Relaxed structures from a DFT study of these cases:
- rutile TiO2 with 5 Sn for Ti in 8 formula units; one quasi-random cell, stress-free
- anatase TiO2 with 5 Sn for Ti in 8 formula units; one quasi-random cell, stress-free
- α-PbO2-type TiO2 with 5 Sn for Ti in 8 formula units; one quasi-random cell, stress-free
- brookite TiO2 with 5 Sn for Ti in 8 formula units; one quasi-random cell, stress-free
- rutile SnO2; stress-free

They can include metastable forms, forms that only their symmetry keeps from distorting, and reference structures, such as a clean host or a free molecule. Many lattices were held, and may come from another functional. Learned potentials proposed many of the starting structures, and made any amorphous part.

A crystal, started in the rutile structure (Sn5Ti3O16), relaxed in PBEsol with the lattice free:
{"group": "Imm2", "cell": {"a": 6.648, "b": 12.45, "c": 6.686}, "sites": [["O", "2a", 0, 0, 0.2011], ["O", "2a", 0, 0, 0.8091], ["O", "2b", 0, 0.5, 0.1943], ["O", "2b", 0, 0.5, 0.8179], ["O", "4d", 0, 0.2571, 0.194], ["O", "4d", 0, 0.2572, 0.8117], ["O", "8e", 0.1907, 0.3829, 0.5029], ["O", "8e", 0.2032, 0.1257, 0.5037], ["Sn", "2a", 0, 0, 0.5051], ["Sn", "4d", 0, 0.1273, 0.0061], ["Sn", "4d", 0, 0.2519, 0.5011], ["Ti", "2b", 0, 0.5, 0.4768], ["Ti", "4d", 0, 0.3807, 0.9922]]}

A crystal, started in the rutile structure (Sn5Ti3O16), relaxed in r2SCAN+rVV10 with the lattice free:
{"group": "Imm2", "cell": {"a": 6.627, "b": 12.442, "c": 6.651}, "sites": [["O", "2a", 0, 0, 0.2005], ["O", "2a", 0, 0, 0.808], ["O", "2b", 0, 0.5, 0.1949], ["O", "2b", 0, 0.5, 0.815], ["O", "4d", 0, 0.2565, 0.8108], ["O", "4d", 0, 0.2565, 0.1942], ["O", "8e", 0.1914, 0.3823, 0.5028], ["O", "8e", 0.2028, 0.1258, 0.5033], ["Sn", "2a", 0, 0, 0.5042], ["Sn", "4d", 0, 0.1271, 0.005], ["Sn", "4d", 0, 0.2519, 0.5012], ["Ti", "2b", 0, 0.5, 0.4833], ["Ti", "4d", 0, 0.3805, 0.9942]]}

A crystal, started in the rutile structure (Sn5Ti3O16), relaxed in LDA with the lattice free:
{"group": "Imm2", "cell": {"a": 6.593, "b": 12.372, "c": 6.607}, "sites": [["O", "2a", 0, 0, 0.1997], ["O", "2a", 0, 0, 0.8078], ["O", "2b", 0, 0.5, 0.1939], ["O", "2b", 0, 0.5, 0.8134], ["O", "4d", 0, 0.2573, 0.8111], ["O", "4d", 0, 0.2575, 0.1937], ["O", "8e", 0.1911, 0.3828, 0.5026], ["O", "8e", 0.2035, 0.1257, 0.5028], ["Sn", "2a", 0, 0, 0.5038], ["Sn", "4d", 0, 0.1275, 0.0044], ["Sn", "4d", 0, 0.2519, 0.5014], ["Ti", "2b", 0, 0.5, 0.4875], ["Ti", "4d", 0, 0.3815, 0.996]]}

A crystal, started in the columbite structure (16 O, 5 Sn and 3 Ti atoms), relaxed in PBEsol with the lattice free:
24
Lattice="0.0158 0.001 5.0946 4.6532 5.6637 0.0157 -4.7018 5.7039 -0.0135" pbc="T T T"
O -1.245 2.265 0.379
O -1.301 7.859 0.375
O 3.543 4.998 0.482
O -1.073 5.128 0.451
Sn 0.033 0.976 1.27
Sn -2.35 3.805 1.266
Ti 2.254 3.821 1.32
Ti -0.157 6.741 1.259
O 1.096 4.996 2.112
O -3.61 5.107 2.135
O 1.172 7.847 2.095
O 1.331 2.238 2.207
O -1.084 6.384 2.917
O -1.353 9.123 2.918
O -1.253 3.443 2.951
O 3.554 6.27 2.963
Sn 0.025 4.743 3.849
Ti -2.333 7.627 3.798
Sn 2.268 7.555 3.826
Sn -0.084 10.42 3.828
O -3.573 6.39 4.619
O 1.212 9.137 4.686
O 1.345 3.435 4.765
O 1.009 6.309 4.782

A crystal, started in the columbite structure (16 O, 5 Sn and 3 Ti atoms), loosely relaxed in r2SCAN+rVV10 with the lattice free:
24
Lattice="0.0145 0.0012 5.0886 4.643 5.6493 0.0147 -4.6846 5.6838 -0.0121" pbc="T T T"
O -1.245 2.249 0.386
O -1.071 5.105 0.446
O -1.287 7.838 0.378
O 3.537 4.989 0.476
Sn 0.032 0.97 1.27
Sn -2.342 3.79 1.264
Ti 2.254 3.812 1.316
Ti -0.143 6.713 1.256
O 1.094 4.99 2.112
O -3.601 5.083 2.13
O 1.175 7.827 2.095
O 1.318 2.231 2.204
O -1.082 6.359 2.919
O -1.34 9.099 2.916
O -1.252 3.439 2.951
O 3.551 6.26 2.963
Sn 0.025 4.73 3.842
Sn 2.268 7.538 3.821
Ti -2.325 7.597 3.794
Sn -0.076 10.39 3.823
O -3.561 6.362 4.619
O 1.216 9.115 4.678
O 1.332 3.428 4.757
O 1.015 6.292 4.767

A crystal, started in the columbite structure (16 O, 5 Sn and 3 Ti atoms), loosely relaxed in LDA with the lattice free:
24
Lattice="0.0157 0.0007 5.0557 4.6202 5.6139 0.0152 -4.66 5.6469 -0.0137" pbc="T T T"
O -1.232 2.245 0.375
O -1.063 5.083 0.445
O -1.288 7.792 0.374
O 3.518 4.957 0.479
Sn 0.036 0.972 1.262
Sn -2.327 3.771 1.255
Ti 2.245 3.783 1.308
Ti -0.143 6.672 1.253
O 1.086 4.962 2.089
O -3.578 5.058 2.119
O 1.168 7.777 2.078
O 1.319 2.224 2.192
O -1.24 3.406 2.928
O 3.53 6.212 2.939
O -1.073 6.319 2.897
O -1.335 9.035 2.893
Sn 0.028 4.694 3.816
Sn 2.255 7.482 3.796
Ti -2.307 7.55 3.775
Sn -0.077 10.319 3.798
O -3.539 6.322 4.582
O 1.334 3.4 4.726
O 1.005 6.248 4.746
O 1.207 9.048 4.65

A crystal, started in the brookite structure (16 O, 5 Sn and 3 Ti atoms), relaxed in PBEsol with the lattice free:
24
Lattice="-0.0079 0.0148 5.3697 0.0039 5.6254 0.0157 -9.4919 -0.0066 0.0141" pbc="T T T"
O -7.286 2.067 0.171
O -6.961 4.87 0.181
Ti -3.453 2.244 0.796
Ti -1.258 4.978 0.773
O -4.75 3.616 0.946
O -9.439 0.738 0.963
O -4.558 0.915 1.755
O -0.209 3.681 1.755
Sn -8.326 2.22 1.928
Sn -5.919 5.05 1.93
O -2.536 2.243 2.505
O -2.123 4.951 2.502
O -6.974 3.483 2.844
O -7.282 0.677 2.858
Sn -3.42 0.584 3.464
Ti -1.246 3.417 3.481
O -4.807 4.711 3.623
O -9.476 1.979 3.65
O -0.206 4.703 4.444
Sn -8.316 0.527 4.614
O -4.556 1.876 4.552
Sn -5.944 3.329 4.614
O -2.179 3.432 5.182
O -2.513 0.632 5.305

A crystal, started in the brookite structure (16 O, 5 Sn and 3 Ti atoms), loosely relaxed in r2SCAN+rVV10 with the lattice free:
24
Lattice="-0.0067 0.0145 5.3541 0.0021 5.6123 0.0155 -9.4617 -0.0035 0.0121" pbc="T T T"
O -7.261 2.069 0.17
O -6.941 4.866 0.179
Ti -3.449 2.238 0.791
Ti -1.253 4.972 0.773
O -9.405 0.748 0.964
O -4.742 3.614 0.951
O -4.551 0.911 1.743
O -0.197 3.674 1.744
Sn -8.294 2.218 1.923
Sn -5.906 5.04 1.926
O -2.521 2.228 2.498
O -2.128 4.938 2.495
O -7.257 0.673 2.848
O -6.952 3.472 2.836
Sn -3.412 0.582 3.452
Ti -1.24 3.403 3.468
O -9.44 1.969 3.643
O -4.796 4.708 3.621
O -0.195 4.69 4.426
O -4.548 1.877 4.521
Sn -8.284 0.528 4.601
Sn -5.926 3.325 4.602
O -2.181 3.427 5.165
O -2.499 0.631 5.281

A crystal, started in the brookite structure (16 O, 5 Sn and 3 Ti atoms), loosely relaxed in LDA with the lattice free:
24
Lattice="-0.0067 0.0144 5.3256 0.0035 5.5766 0.0153 -9.4194 -0.0059 0.0121" pbc="T T T"
O -7.227 2.045 0.164
O -6.913 4.824 0.173
Ti -3.424 2.229 0.792
Ti -1.25 4.938 0.768
O -4.714 3.59 0.937
O -9.365 0.733 0.957
O -4.521 0.911 1.739
O -0.209 3.649 1.74
Sn -8.26 2.204 1.906
Sn -5.874 5.012 1.907
O -2.514 2.223 2.49
O -2.108 4.907 2.485
O -7.222 0.674 2.829
O -6.923 3.456 2.814
Sn -3.392 0.575 3.439
Ti -1.237 3.382 3.453
O -9.402 1.959 3.621
O -4.77 4.669 3.592
O -0.206 4.661 4.407
O -4.52 1.857 4.514
Sn -8.25 0.518 4.571
Sn -5.898 3.295 4.57
O -2.164 3.404 5.143
O -2.491 0.631 5.267
